Relaxed crystal structures

Rb2CaSn3O8 (R-3m), relaxed in r2SCAN:
{"group": "R-3m", "cell": {"a": 6.458, "c": 20.143}, "sites": [["Ca", "3a", 0, 0, 0], ["Sn", "9e", 0.5, 0, 0], ["Rb", "6c", 0, 0, 0.1664], ["O", "6c", 0, 0, 0.3866], ["O", "18h", 0.8199, 0.1801, 0.0532]]}

CsCaTaO4 (R-3), relaxed in r2SCAN:
{"group": "R-3", "cell": {"a": 5.697, "c": 31.76}, "sites": [["Cs", "6c", 0, 0, 0.2111], ["Ca", "6c", 0, 0, 0.3368], ["Ta", "6c", 0, 0, 0.059], ["O", "6c", 0, 0, 0.1163], ["O", "18f", 0.3186, 0.0139, 0.0406]]}

CsCaTaO4 (I-4), relaxed in r2SCAN:
{"group": "I-4", "cell": {"a": 6.308, "c": 9.054}, "sites": [["Ta", "2a", 0, 0, 0], ["Ca", "2c", 0, 0.5, 0.25], ["Cs", "2d", 0, 0.5, 0.75], ["O", "8g", 0.0969, 0.2207, 0.1166]]}

RbCaTaO4 (R-3), relaxed in r2SCAN:
{"group": "R-3", "cell": {"a": 5.672, "c": 30.509}, "sites": [["Rb", "6c", 0, 0, 0.2122], ["Ca", "6c", 0, 0, 0.3375], ["Ta", "6c", 0, 0, 0.0617], ["O", "6c", 0, 0, 0.1213], ["O", "18f", 0.3212, 0.0164, 0.0425]]}

CsCaTaO4 (P4/nmm), relaxed in r2SCAN:
{"group": "P4/nmm", "origin": 2, "cell": {"a": 3.991, "c": 14.078}, "sites": [["Cs", "2c", 0.25, 0.25, 0.6012], ["Ca", "2c", 0.25, 0.25, 0.9121], ["Ta", "2c", 0.25, 0.25, 0.2143], ["O", "2c", 0.25, 0.25, 0.0685], ["O", "2c", 0.25, 0.25, 0.3471], ["O", "4f", 0.75, 0.25, 0.2022]]}

CsCaTaO4 (P21/m), relaxed in r2SCAN:
{"group": "P2_1/m", "cell": {"a": 4.021, "b": 3.992, "c": 14.01, "beta": 90}, "sites": [["Cs", "2e", 0.2514, 0.25, 0.6011], ["Ca", "2e", 0.2951, 0.25, 0.9116], ["Ta", "2e", 0.2299, 0.25, 0.2147], ["O", "2e", 0.2869, 0.25, 0.0692], ["O", "2e", 0.257, 0.25, 0.3477], ["O", "2e", 0.7484, 0.25, 0.2036], ["O", "2e", 0.7617, 0.25, 0.7977]]}
